Relaxed structures from a DFT study of Ga on Ir's site at the 1/2⟨110⟩ edge dislocation in Ir (Fm-3m)

They can include metastable forms and reference structures, such as a clean host or a free molecule. Learned potentials proposed many of the starting structures, and made any amorphous part.

The defect in the dipole's cell (GaIr743), relaxed in PBEsol with the first 508 atoms held:
744
Lattice="42.242 0 0 0.0701 26.5451 2.3458 0 0 9.383" pbc="T T T"
Ir 2.668 1.22 0.73
Ir 16.853 1.278 0.72
Ir 5.489 1.352 0.706
Ir 8.315 1.439 0.677
Ir 11.181 1.449 0.669
Ir 14.026 1.4 0.69
Ir 28.224 7.383 0.734
Ir 30.926 7.353 0.733
Ir 33.63 7.372 0.733
Ir 36.332 7.435 0.734
Ir 25.526 7.457 0.736
Ir 39.026 7.532 0.736
Ir 22.84 7.565 0.741
Ir 41.702 7.654 0.747
Ir 36.507 0.834 0.788
Ir 39.303 0.955 0.769
Ir 42.103 1.085 0.75
Ir 20.177 7.7 0.76
Ir 2.107 7.796 0.775
Ir 17.555 7.863 0.803
Ir 4.707 7.96 0.83
Ir 7.276 8.044 0.896
Ir 9.841 8.022 0.949
Ir 12.414 8.031 0.931
Ir 14.977 8.009 0.867
Ir 6.8 3.602 1.431
Ir 9.733 3.622 1.377
Ir 12.665 3.618 1.392
Ir 37.836 3.08 1.538
Ir 21.181 3.238 1.515
Ir 40.616 3.198 1.523
Ir 1.162 3.329 1.503
Ir 18.383 3.382 1.49
Ir 3.962 3.468 1.474
Ir 15.565 3.534 1.456
Ir 26.924 9.634 1.507
Ir 29.598 9.582 1.502
Ir 32.273 9.576 1.502
Ir 34.949 9.616 1.505
Ir 24.257 9.728 1.515
Ir 37.622 9.698 1.511
Ir 40.283 9.813 1.522
Ir 0.686 9.95 1.541
Ir 21.604 9.854 1.529
Ir 40.096 16.521 1.542
Ir 35.063 2.984 1.55
Ir 18.97 10.005 1.554
Ir 3.313 10.1 1.57
Ir 5.931 10.223 1.606
Ir 13.737 10.248 1.623
Ir 16.351 10.158 1.589
Ir 8.541 10.271 1.633
Ir 11.137 10.272 1.638
Ir 0.492 16.664 1.564
Ir 3.149 16.787 1.577
Ir 16.514 16.827 1.579
Ir 5.818 16.881 1.584
Ir 8.494 16.936 1.588
Ir 11.169 16.945 1.59
Ir 13.844 16.908 1.586
Ir 8.284 5.759 2.011
Ir 11.192 5.761 1.983
Ir 14.15 5.728 2.069
Ir 17.116 5.632 2.23
Ir 5.264 5.703 2.182
Ir 30.916 5.138 2.314
Ir 25.435 5.249 2.306
Ir 28.178 5.171 2.312
Ir 33.652 5.159 2.313
Ir 36.393 5.227 2.308
Ir 39.138 5.327 2.3
Ir 22.684 5.359 2.296
Ir 41.892 5.447 2.288
Ir 19.923 5.49 2.277
Ir 2.424 5.579 2.26
Ir 36.253 11.873 2.282
Ir 38.904 11.98 2.296
Ir 41.544 12.115 2.315
Ir 20.355 12.164 2.323
Ir 1.937 12.261 2.339
Ir 38.68 18.671 2.3
Ir 41.312 18.822 2.337
Ir 40.864 25.39 2.347
Ir 1.424 25.523 2.329
Ir 4.221 25.648 2.309
Ir 18.241 25.573 2.321
Ir 7.017 25.749 2.291
Ir 15.44 25.696 2.301
Ir 9.823 25.798 2.282
Ir 12.638 25.779 2.285
Ir 17.726 12.317 2.352
Ir 4.569 12.395 2.368
Ir 15.094 12.433 2.383
Ir 7.204 12.476 2.398
Ir 9.835 12.503 2.415
Ir 12.462 12.49 2.409
Ir 1.739 18.95 2.353
Ir 4.428 19.056 2.357
Ir 7.128 19.131 2.358
Ir 15.235 19.091 2.356
Ir 9.832 19.166 2.358
Ir 12.534 19.152 2.358
Ir 38.052 25.254 2.368
Ir 6.901 1.404 3.036
Ir 12.611 1.437 3.022
Ir 9.741 1.451 3.015
Ir 37.904 0.892 3.124
Ir 40.702 1.019 3.105
Ir 1.263 1.153 3.086
Ir 18.266 1.205 3.077
Ir 4.078 1.289 3.065
Ir 15.44 1.345 3.052
Ir 26.874 7.415 3.08
Ir 29.575 7.362 3.079
Ir 32.278 7.357 3.079
Ir 34.981 7.399 3.079
Ir 24.181 7.507 3.083
Ir 37.68 7.48 3.08
Ir 21.505 7.63 3.094
Ir 40.367 7.59 3.086
Ir 0.788 7.722 3.104
Ir 18.86 7.777 3.123
Ir 3.413 7.877 3.145
Ir 37.529 14.145 3.074
Ir 40.161 14.284 3.102
Ir 0.554 14.429 3.126
Ir 19.109 14.479 3.132
Ir 3.196 14.561 3.144
Ir 16.465 14.604 3.149
Ir 0.226 21.094 3.146
Ir 2.979 21.211 3.135
Ir 5.723 21.307 3.128
Ir 13.938 21.339 3.125
Ir 16.682 21.254 3.132
Ir 8.463 21.368 3.123
Ir 11.2 21.38 3.123
Ir 16.264 7.949 3.179
Ir 5.994 8.019 3.209
Ir 13.695 8.034 3.247
Ir 5.849 14.661 3.157
Ir 8.505 14.715 3.168
Ir 11.159 14.723 3.171
Ir 13.813 14.687 3.163
Ir 39.701 20.963 3.17
Ir 8.557 8.041 3.273
Ir 11.129 8.018 3.297
Ir 8.262 3.624 3.741
Ir 11.193 3.619 3.722
Ir 19.783 3.308 3.849
Ir 2.56 3.398 3.836
Ir 5.374 3.54 3.803
Ir 16.979 3.456 3.82
Ir 14.134 3.597 3.773
Ir 28.261 9.602 3.85
Ir 30.936 9.573 3.847
Ir 33.611 9.59 3.849
Ir 36.449 3.028 3.89
Ir 39.225 3.137 3.877
Ir 42.009 3.262 3.859
Ir 25.59 9.676 3.856
Ir 36.286 9.652 3.853
Ir 22.928 9.787 3.867
Ir 38.954 9.752 3.861
Ir 20.285 9.927 3.886
Ir 41.608 9.879 3.876
Ir 2.001 10.024 3.9
Ir 17.659 10.085 3.916
Ir 4.623 10.17 3.934
Ir 38.783 16.446 3.872
Ir 41.413 16.594 3.9
Ir 1.818 16.728 3.917
Ir 4.482 16.838 3.927
Ir 17.845 16.773 3.92
Ir 7.156 16.914 3.933
Ir 9.832 16.946 3.935
Ir 12.507 16.933 3.934
Ir 15.18 16.873 3.929
Ir 40.962 23.214 3.93
Ir 1.507 23.342 3.911
Ir 4.286 23.459 3.897
Ir 7.058 23.548 3.886
Ir 15.374 23.501 3.892
Ir 9.83 23.593 3.882
Ir 12.601 23.575 3.884
Ir 15.043 10.213 3.953
Ir 7.238 10.257 3.968
Ir 9.84 10.274 3.984
Ir 12.435 10.265 3.979
Ir 9.744 5.763 4.33
Ir 6.777 5.737 4.43
Ir 12.648 5.752 4.35
Ir 15.676 5.691 4.517
Ir 24.061 5.301 4.647
Ir 37.765 5.274 4.65
Ir 21.305 5.423 4.634
Ir 40.514 5.385 4.641
Ir 1.031 5.513 4.623
Ir 3.833 5.646 4.58
Ir 18.526 5.561 4.604
Ir 34.925 11.836 4.621
Ir 37.58 11.921 4.634
Ir 5.619 25.703 4.646
Ir 14.04 25.745 4.637
Ir 8.418 25.781 4.63
Ir 11.232 25.798 4.628
Ir 29.547 5.148 4.66
Ir 32.284 5.142 4.66
Ir 26.807 5.205 4.655
Ir 35.022 5.188 4.657
Ir 40.225 12.045 4.651
Ir 0.62 12.187 4.672
Ir 19.04 12.241 4.683
Ir 3.253 12.332 4.699
Ir 5.886 12.443 4.729
Ir 16.41 12.382 4.713
Ir 13.778 12.468 4.744
Ir 39.99 18.75 4.668
Ir 0.401 18.888 4.692
Ir 3.081 19.006 4.701
Ir 16.582 19.046 4.701
Ir 5.777 19.098 4.703
Ir 13.885 19.127 4.703
Ir 8.48 19.154 4.704
Ir 11.183 19.165 4.704
Ir 39.46 25.323 4.703
Ir 42.266 25.457 4.684
Ir 2.823 25.587 4.665
Ir 16.84 25.638 4.656
Ir 8.52 12.495 4.755
Ir 11.148 12.501 4.761
Ir 42.103 1.085 5.442
Ir 2.668 1.22 5.422
Ir 16.853 1.279 5.411
Ir 5.489 1.353 5.398
Ir 8.315 1.439 5.369
Ir 11.181 1.449 5.36
Ir 14.027 1.4 5.381
Ir 28.224 7.383 5.425
Ir 30.926 7.353 5.424
Ir 33.63 7.372 5.425
Ir 36.332 7.435 5.425
Ir 25.526 7.457 5.427
Ir 39.026 7.532 5.428
Ir 22.84 7.565 5.433
Ir 41.702 7.653 5.439
Ir 38.845 14.211 5.434
Ir 36.507 0.834 5.479
Ir 39.303 0.955 5.46
Ir 20.177 7.7 5.451
Ir 2.107 7.796 5.467
Ir 17.555 7.863 5.494
Ir 4.706 7.96 5.521
Ir 41.478 14.357 5.46
Ir 1.874 14.498 5.481
Ir 17.789 14.546 5.487
Ir 4.521 14.617 5.497
Ir 7.177 14.694 5.509
Ir 9.832 14.725 5.517
Ir 12.485 14.711 5.514
Ir 15.139 14.652 5.502
Ir 41.089 21.03 5.501
Ir 1.604 21.155 5.486
Ir 4.352 21.263 5.477
Ir 7.094 21.343 5.471
Ir 15.309 21.3 5.474
Ir 9.832 21.38 5.468
Ir 12.568 21.366 5.469
Ir 7.276 8.044 5.588
Ir 9.841 8.022 5.641
Ir 12.414 8.031 5.622
Ir 14.977 8.009 5.559
Ir 15.564 3.534 6.148
Ir 6.8 3.602 6.122
Ir 9.733 3.622 6.068
Ir 12.665 3.618 6.084
Ir 35.063 2.984 6.241
Ir 37.836 3.08 6.229
Ir 21.181 3.238 6.207
Ir 40.616 3.198 6.214
Ir 1.162 3.329 6.194
Ir 18.384 3.381 6.181
Ir 3.962 3.468 6.166
Ir 26.924 9.634 6.198
Ir 29.598 9.582 6.194
Ir 32.273 9.576 6.193
Ir 34.949 9.616 6.197
Ir 24.257 9.728 6.206
Ir 37.622 9.698 6.203
Ir 40.283 9.813 6.213
Ir 0.686 9.95 6.232
Ir 21.604 9.854 6.221
Ir 18.97 10.005 6.245
Ir 40.096 16.521 6.234
Ir 2.897 23.403 6.249
Ir 16.763 23.449 6.244
Ir 5.673 23.508 6.236
Ir 13.988 23.544 6.232
Ir 8.444 23.577 6.229
Ir 11.215 23.592 6.228
Ir 3.313 10.1 6.262
Ir 5.931 10.223 6.298
Ir 13.737 10.248 6.314
Ir 16.351 10.158 6.28
Ir 8.541 10.271 6.324
Ir 11.137 10.272 6.33
Ir 0.492 16.664 6.256
Ir 3.149 16.787 6.269
Ir 16.514 16.827 6.271
Ir 5.818 16.881 6.276
Ir 8.494 16.936 6.28
Ir 11.169 16.945 6.281
Ir 13.844 16.908 6.277
Ir 39.565 23.145 6.288
Ir 0.115 23.28 6.266
Ir 8.284 5.759 6.702
Ir 11.192 5.761 6.675
Ir 14.15 5.728 6.76
Ir 17.116 5.632 6.922
Ir 5.264 5.703 6.873
Ir 30.916 5.138 7.006
Ir 25.435 5.249 6.998
Ir 28.178 5.17 7.004
Ir 33.652 5.159 7.005
Ir 36.393 5.227 7
Ir 39.138 5.327 6.992
Ir 22.684 5.359 6.987
Ir 41.892 5.447 6.98
Ir 19.923 5.49 6.968
Ir 2.424 5.579 6.952
Ir 36.253 11.873 6.973
Ir 38.904 11.98 6.988
Ir 41.544 12.115 7.006
Ir 20.355 12.164 7.015
Ir 1.936 12.261 7.031
Ir 17.726 12.317 7.043
Ir 38.68 18.671 6.992
Ir 41.312 18.822 7.029
Ir 1.739 18.95 7.044
Ir 4.428 19.056 7.048
Ir 7.128 19.131 7.049
Ir 15.235 19.091 7.048
Ir 9.832 19.166 7.05
Ir 12.534 19.152 7.049
Ir 40.864 25.39 7.039
Ir 1.424 25.523 7.02
Ir 4.221 25.648 7.001
Ir 18.241 25.573 7.013
Ir 7.017 25.749 6.983
Ir 15.441 25.696 6.992
Ir 9.823 25.798 6.973
Ir 12.638 25.779 6.977
Ir 4.569 12.395 7.059
Ir 15.094 12.433 7.075
Ir 7.204 12.476 7.089
Ir 9.835 12.503 7.106
Ir 12.462 12.49 7.101
Ir 38.052 25.254 7.06
Ir 15.44 1.345 7.743
Ir 6.901 1.405 7.728
Ir 12.611 1.437 7.714
Ir 9.741 1.451 7.706
Ir 37.904 0.892 7.816
Ir 40.702 1.019 7.797
Ir 1.264 1.153 7.778
Ir 18.266 1.205 7.769
Ir 4.078 1.289 7.756
Ir 26.874 7.415 7.772
Ir 29.575 7.362 7.77
Ir 32.278 7.357 7.77
Ir 34.981 7.399 7.771
Ir 24.181 7.507 7.775
Ir 37.68 7.48 7.772
Ir 21.505 7.63 7.786
Ir 40.367 7.59 7.777
Ir 0.788 7.722 7.796
Ir 18.86 7.777 7.815
Ir 3.413 7.877 7.837
Ir 37.529 14.145 7.766
Ir 40.161 14.284 7.794
Ir 0.554 14.429 7.817
Ir 19.109 14.479 7.824
Ir 3.196 14.561 7.835
Ir 16.465 14.604 7.841
Ir 5.849 14.661 7.849
Ir 0.226 21.094 7.838
Ir 2.979 21.211 7.827
Ir 5.723 21.307 7.819
Ir 13.938 21.339 7.817
Ir 16.682 21.254 7.824
Ir 8.463 21.368 7.815
Ir 11.2 21.38 7.814
Ir 16.264 7.949 7.87
Ir 5.994 8.019 7.9
Ir 13.695 8.034 7.938
Ir 8.505 14.715 7.86
Ir 11.159 14.723 7.863
Ir 13.813 14.687 7.855
Ir 39.701 20.963 7.862
Ir 8.558 8.041 7.964
Ir 11.129 8.018 7.988
Ir 8.262 3.625 8.433
Ir 11.194 3.619 8.413
Ir 19.783 3.308 8.541
Ir 2.56 3.398 8.527
Ir 5.374 3.54 8.494
Ir 16.979 3.456 8.511
Ir 14.134 3.597 8.465
Ir 28.261 9.602 8.542
Ir 30.935 9.573 8.539
Ir 33.611 9.59 8.54
Ir 25.59 9.676 8.547
Ir 36.286 9.652 8.545
Ir 36.449 3.028 8.582
Ir 39.225 3.137 8.568
Ir 42.009 3.262 8.551
Ir 22.928 9.787 8.558
Ir 38.954 9.752 8.553
Ir 20.285 9.927 8.577
Ir 41.608 9.879 8.567
Ir 2.001 10.024 8.591
Ir 17.659 10.085 8.608
Ir 4.623 10.17 8.625
Ir 15.043 10.213 8.644
Ir 38.783 16.446 8.564
Ir 41.413 16.594 8.592
Ir 1.818 16.728 8.609
Ir 4.482 16.838 8.619
Ir 17.845 16.773 8.612
Ir 7.156 16.914 8.624
Ir 9.832 16.946 8.627
Ir 12.507 16.933 8.625
Ir 15.18 16.873 8.62
Ir 40.962 23.214 8.622
Ir 1.507 23.342 8.603
Ir 4.286 23.459 8.588
Ir 7.058 23.548 8.577
Ir 15.374 23.501 8.583
Ir 9.83 23.593 8.574
Ir 12.601 23.575 8.575
Ir 7.238 10.257 8.659
Ir 9.84 10.274 8.675
Ir 12.435 10.265 8.671
Ir 9.744 5.764 9.022
Ir 12.648 5.752 9.041
Ir 6.776 5.737 9.122
Ir 15.676 5.691 9.209
Ir 26.807 5.205 9.347
Ir 35.022 5.188 9.348
Ir 24.061 5.301 9.339
Ir 37.765 5.274 9.342
Ir 21.305 5.423 9.326
Ir 40.515 5.385 9.332
Ir 1.031 5.513 9.315
Ir 3.833 5.646 9.271
Ir 18.526 5.561 9.295
Ir 34.925 11.836 9.313
Ir 37.58 11.921 9.326
Ir 40.225 12.045 9.342
Ir 16.84 25.638 9.348
Ir 5.619 25.703 9.337
Ir 14.04 25.745 9.329
Ir 8.418 25.781 9.322
Ir 11.232 25.798 9.319
Ir 29.547 5.148 9.351
Ir 32.284 5.142 9.352
Ir 0.62 12.187 9.363
Ir 19.04 12.241 9.374
Ir 3.253 12.332 9.39
Ir 5.886 12.443 9.421
Ir 16.41 12.382 9.404
Ir 8.52 12.495 9.446
Ir 13.777 12.468 9.436
Ir 39.99 18.75 9.36
Ir 0.401 18.888 9.384
Ir 3.081 19.006 9.393
Ir 16.582 19.046 9.392
Ir 5.777 19.098 9.395
Ir 13.885 19.127 9.395
Ir 8.48 19.154 9.395
Ir 11.183 19.165 9.395
Ir 39.46 25.323 9.395
Ir 42.266 25.457 9.375
Ir 2.823 25.587 9.356
Ir 11.148 12.501 9.452
Ir 38.845 14.211 10.126
Ir 41.478 14.357 10.152
Ir 1.874 14.498 10.172
Ir 17.789 14.546 10.179
Ir 4.521 14.617 10.188
Ir 7.177 14.694 10.201
Ir 9.832 14.725 10.209
Ir 12.485 14.711 10.206
Ir 15.139 14.652 10.194
Ir 41.089 21.03 10.192
Ir 1.604 21.155 10.178
Ir 4.352 21.263 10.168
Ir 7.094 21.343 10.162
Ir 15.309 21.3 10.166
Ir 9.832 21.38 10.16
Ir 12.568 21.366 10.161
Ir 2.897 23.403 10.941
Ir 16.763 23.449 10.936
Ir 5.673 23.508 10.928
Ir 13.988 23.544 10.924
Ir 8.444 23.577 10.92
Ir 11.215 23.592 10.92
Ir 39.565 23.145 10.979
Ir 0.115 23.28 10.957
Ir 19.674 1.135 0.741
Ir 28.09 0.743 0.797
Ir 30.891 0.71 0.803
Ir 33.717 0.756 0.806
Ir 25.292 0.853 0.776
Ir 22.485 0.991 0.759
Ir 26.75 2.996 1.545
Ir 23.972 3.106 1.531
Ir 32.249 16.247 1.458
Ir 27.051 16.301 1.485
Ir 29.651 16.253 1.464
Ir 34.856 16.271 1.477
Ir 24.434 16.412 1.517
Ir 37.472 16.373 1.51
Ir 21.81 16.566 1.548
Ir 29.52 2.932 1.553
Ir 32.288 2.928 1.553
Ir 19.172 16.71 1.567
Ir 30.954 18.499 2.148
Ir 33.528 18.465 2.185
Ir 36.093 18.517 2.244
Ir 28.383 18.579 2.188
Ir 28.288 11.824 2.273
Ir 30.942 11.794 2.266
Ir 33.597 11.81 2.271
Ir 25.636 11.9 2.285
Ir 22.989 12.017 2.301
Ir 25.825 18.546 2.265
Ir 23.234 18.724 2.312
Ir 20.594 18.865 2.341
Ir 21.045 25.437 2.338
Ir 17.924 18.993 2.352
Ir 29.517 25.041 2.404
Ir 26.703 25.128 2.385
Ir 32.422 25.086 2.426
Ir 35.24 25.14 2.395
Ir 23.859 25.288 2.358
Ir 29.633 14.025 3.028
Ir 32.261 14.017 3.026
Ir 27.004 14.079 3.049
Ir 34.894 14.052 3.046
Ir 29.49 0.722 3.149
Ir 32.298 0.717 3.149
Ir 26.692 0.793 3.132
Ir 35.116 0.793 3.145
Ir 23.897 0.912 3.111
Ir 21.079 1.064 3.097
Ir 24.37 14.178 3.08
Ir 21.742 14.331 3.11
Ir 19.425 21.14 3.137
Ir 24.913 20.844 3.181
Ir 36.869 20.838 3.235
Ir 22.153 21.006 3.151
Ga 28.001 20.796 3.393
Ir 33.941 20.768 3.39
Ir 31.073 20.755 3.46
Ir 30.948 16.244 3.8
Ir 33.549 16.249 3.811
Ir 25.743 16.334 3.844
Ir 28.354 16.286 3.81
Ir 36.163 16.312 3.839
Ir 30.905 2.923 3.899
Ir 33.674 2.949 3.897
Ir 25.361 3.047 3.884
Ir 28.135 2.956 3.897
Ir 22.581 3.167 3.869
Ir 23.124 16.489 3.879
Ir 20.494 16.64 3.904
Ir 23.731 23.108 3.94
Ir 20.936 23.263 3.92
Ir 18.151 23.392 3.904
Ir 26.577 22.926 3.982
Ir 29.513 22.869 4.036
Ir 35.347 22.952 3.998
Ir 38.169 23.076 3.956
Ir 32.479 22.904 4.061
Ir 29.681 18.505 4.502
Ir 32.246 18.479 4.506
Ir 29.615 11.803 4.613
Ir 32.268 11.796 4.614
Ir 26.961 11.855 4.624
Ir 24.311 11.953 4.639
Ir 27.099 18.488 4.576
Ir 34.809 18.478 4.558
Ir 24.533 18.625 4.628
Ir 37.382 18.587 4.62
Ir 21.671 12.088 4.657
Ir 21.918 18.796 4.674
Ir 19.261 18.931 4.694
Ir 28.12 25.078 4.746
Ir 25.274 25.207 4.709
Ir 36.649 25.194 4.728
Ir 22.449 25.365 4.694
Ir 19.642 25.507 4.675
Ir 30.981 25.064 4.765
Ir 33.837 25.105 4.761
Ir 22.487 0.99 5.45
Ir 19.675 1.133 5.433
Ir 28.32 14.044 5.379
Ir 30.947 14.016 5.37
Ir 33.576 14.028 5.38
Ir 25.686 14.117 5.411
Ir 36.211 14.091 5.406
Ir 23.056 14.253 5.442
Ir 28.088 0.74 5.493
Ir 30.904 0.722 5.502
Ir 33.711 0.752 5.494
Ir 25.29 0.854 5.471
Ir 20.425 14.405 5.467
Ir 23.567 20.93 5.506
Ir 38.301 20.896 5.538
Ir 20.796 21.076 5.49
Ir 18.054 21.2 5.481
Ir 26.577 20.803 5.698
Ir 35.42 20.794 5.655
Ir 29.534 20.75 5.815
Ir 32.433 20.751 5.8
Ir 32.248 16.241 6.149
Ir 29.518 2.933 6.244
Ir 32.291 2.932 6.246
Ir 26.75 2.998 6.237
Ir 23.972 3.106 6.223
Ir 27.051 16.288 6.174
Ir 29.652 16.257 6.151
Ir 34.856 16.27 6.169
Ir 24.434 16.406 6.209
Ir 37.472 16.373 6.201
Ir 21.811 16.566 6.24
Ir 19.172 16.71 6.259
Ir 25.147 23.014 6.285
Ir 36.766 23.009 6.32
Ir 22.338 23.189 6.275
Ir 19.543 23.329 6.258
Ir 28.061 22.897 6.375
Ir 30.974 22.895 6.391
Ir 33.914 22.905 6.375
Ir 30.958 18.5 6.837
Ir 25.823 18.545 6.94
Ir 28.385 18.496 6.878
Ir 33.526 18.467 6.874
Ir 36.092 18.518 6.936
Ir 28.288 11.825 6.963
Ir 30.941 11.794 6.958
Ir 33.596 11.81 6.964
Ir 25.635 11.899 6.978
Ir 22.989 12.016 6.993
Ir 23.236 18.719 7.001
Ir 20.594 18.867 7.031
Ir 17.924 18.993 7.044
Ir 23.871 25.282 7.049
Ir 21.045 25.437 7.029
Ir 26.693 25.135 7.063
Ir 29.548 25.07 7.108
Ir 32.407 25.073 7.111
Ir 35.241 25.139 7.088
Ir 29.634 14.026 7.718
Ir 32.261 14.017 7.718
Ir 27.003 14.08 7.738
Ir 34.894 14.052 7.738
Ir 29.489 0.721 7.84
Ir 32.311 0.731 7.849
Ir 26.689 0.795 7.827
Ir 35.113 0.791 7.833
Ir 23.891 0.919 7.806
Ir 21.081 1.063 7.788
Ir 24.37 14.18 7.773
Ir 21.741 14.329 7.801
Ir 24.912 20.853 7.848
Ir 22.167 21.008 7.846
Ir 19.426 21.141 7.831
Ir 36.875 20.838 7.928
Ir 33.915 20.768 8.088
Ir 28.102 20.779 8.16
Ir 31.027 20.752 8.154
Ir 30.951 16.248 8.494
Ir 33.551 16.249 8.502
Ir 25.742 16.344 8.539
Ir 28.358 16.261 8.51
Ir 36.164 16.312 8.53
Ir 30.902 2.922 8.59
Ir 25.363 3.047 8.576
Ir 28.135 2.959 8.588
Ir 33.679 2.955 8.591
Ir 22.578 3.171 8.561
Ir 23.125 16.49 8.571
Ir 20.495 16.642 8.597
Ir 26.539 22.925 8.648
Ir 23.734 23.12 8.638
Ir 38.169 23.076 8.649
Ir 20.936 23.263 8.611
Ir 18.15 23.391 8.596
Ir 32.449 22.908 8.738
Ir 35.347 22.948 8.689
Ir 29.568 22.892 8.774
Ir 29.669 18.514 9.202
Ir 32.246 18.473 9.196
Ir 34.809 18.477 9.249
Ir 29.615 11.804 9.306
Ir 32.266 11.801 9.306
Ir 26.961 11.855 9.316
Ir 24.312 11.957 9.331
Ir 21.671 12.089 9.349
Ir 27.113 18.487 9.25
Ir 24.543 18.641 9.328
Ir 37.382 18.588 9.312
Ir 21.92 18.794 9.366
Ir 19.263 18.933 9.385
Ir 28.104 25.079 9.422
Ir 33.829 25.102 9.445
Ir 25.285 25.206 9.404
Ir 36.648 25.193 9.418
Ir 22.449 25.366 9.384
Ir 19.642 25.507 9.367
Ir 30.982 25.075 9.467
Ir 28.318 14.043 10.074
Ir 30.944 14.026 10.064
Ir 33.576 14.029 10.072
Ir 25.687 14.123 10.104
Ir 36.211 14.091 10.097
Ir 23.056 14.256 10.133
Ir 20.426 14.405 10.158
Ir 26.308 20.764 10.226
Ir 23.561 20.942 10.199
Ir 38.3 20.896 10.23
Ir 20.794 21.075 10.178
Ir 18.046 21.2 10.172
Ir 35.409 20.796 10.344
Ir 29.62 20.774 10.51
Ir 32.458 20.752 10.473
Ir 19.54 23.328 10.948
Ir 27.965 22.853 11.005
Ir 25.163 23.032 11.01
Ir 36.765 23.009 11.011
Ir 22.331 23.19 10.967
Ir 31.035 22.905 11.122
Ir 33.907 22.913 11.064
